Relaxed surfaces of MgRh (Pm-3m)

Miller indices refer to the conventional cell with roughly a = 3.1 Å. A slab's termination, or an adsorbate's site, needn't be the most stable one. Unless it was free, the lattice is the bulk crystal's, which may come from another functional.

A (110) slab (7 Mg and 7 Rh atoms), relaxed in r2SCAN:
14
Lattice="3.0903 0 0 0 4.3703 0 0 0 27.451" pbc="T T F"
Mg 0 0 7.105
Rh 1.545 2.185 7.291
Rh 1.545 0 9.321
Mg 0 2.185 9.396
Mg 0 0 11.527
Rh 1.545 2.185 11.549
Rh 1.545 0 13.726
Mg 0 2.185 13.726
Mg 0 0 15.924
Rh 1.545 2.185 15.902
Rh 1.545 0 18.13
Mg 0 2.185 18.055
Rh 1.545 2.185 20.16
Mg 0 0 20.346

A (210) slab (22 Mg and 22 Rh atoms), relaxed in r2SCAN:
44
Lattice="3.0903 0 0 0 13.8202 0 0 0 29.5422" pbc="T T F"
Rh 1.545 12.921 7.434
Mg 0 1.271 7.846
Mg 0 8.52 7.913
Rh 1.545 3.338 8.634
Rh 1.545 10.531 8.566
Mg 0 5.509 9.119
Mg 0 12.485 9.451
Rh 1.545 7.592 9.8
Rh 1.545 0.719 9.965
Mg 0 9.681 10.615
Mg 0 2.774 10.666
Rh 1.545 4.883 11.235
Rh 1.545 11.73 11.435
Mg 0 6.94 11.929
Mg 0 0.012 12.059
Rh 1.545 2.079 12.713
Rh 1.545 9.001 12.705
Mg 0 4.175 13.336
Mg 0 11.037 13.473
Rh 1.545 6.243 14.004
Rh 1.545 13.116 14.12
Mg 0 1.382 14.771
Mg 0 8.292 14.771
Rh 1.545 3.468 15.423
Rh 1.545 10.341 15.539
Mg 0 5.547 16.069
Mg 0 12.409 16.206
Rh 1.545 0.685 16.829
Rh 1.545 7.584 16.838
Mg 0 2.752 17.483
Mg 0 9.644 17.613
Rh 1.545 4.855 18.107
Rh 1.545 11.701 18.307
Mg 0 6.904 18.927
Mg 0 13.81 18.877
Rh 1.545 2.045 19.577
Rh 1.545 8.992 19.743
Mg 0 4.099 20.091
Mg 0 11.076 20.423
Rh 1.545 13.246 20.908
Rh 1.545 6.053 20.976
Mg 0 8.064 21.63
Mg 0 1.493 21.696
Rh 1.545 3.663 22.109

A (100) slab (5 Mg and 5 Rh atoms), relaxed in r2SCAN with the first 4 atoms held:
10
Lattice="3.0903 0 0 0 3.0903 0 0 0 28.2463" pbc="T T F"
Rh 1.545 1.545 11.805
Mg 0 0 13.351
Rh 1.545 1.545 14.896
Mg 0 0 16.441
Mg 0 0 7.243
Rh 1.545 1.545 8.654
Mg 0 0 10.256
Rh 1.545 1.545 17.983
Mg 0 0 19.514
Rh 1.545 1.545 20.927

A (310) slab (15 Mg and 15 Rh atoms), relaxed in r2SCAN:
30
Lattice="3.0903 0 0 0 9.7724 0 0 0 28.0213" pbc="T T F"
Mg 0 0.176 7.244
Rh 1.545 4.631 7.397
Mg 0 6.77 8.061
Rh 1.545 2.095 8.157
Rh 1.545 8.777 8.977
Mg 0 3.91 9.326
Mg 0 0.976 10.077
Rh 1.545 5.911 10.072
Mg 0 7.864 11.007
Rh 1.545 2.887 11.201
Rh 1.545 0.012 12.059
Mg 0 4.912 12.064
Rh 1.545 6.886 12.954
Mg 0 1.918 13.112
Rh 1.545 3.909 14.011
Mg 0 8.795 14.011
Mg 0 5.9 14.91
Rh 1.545 0.932 15.067
Mg 0 2.906 15.957
Rh 1.545 7.805 15.963
Rh 1.545 4.931 16.82
Mg 0 9.726 17.015
Rh 1.545 1.907 17.949
Mg 0 6.842 17.945
Mg 0 3.908 18.696
Rh 1.545 8.814 19.044
Rh 1.545 5.723 19.864
Mg 0 1.048 19.961
Rh 1.545 3.187 20.625
Mg 0 7.642 20.777
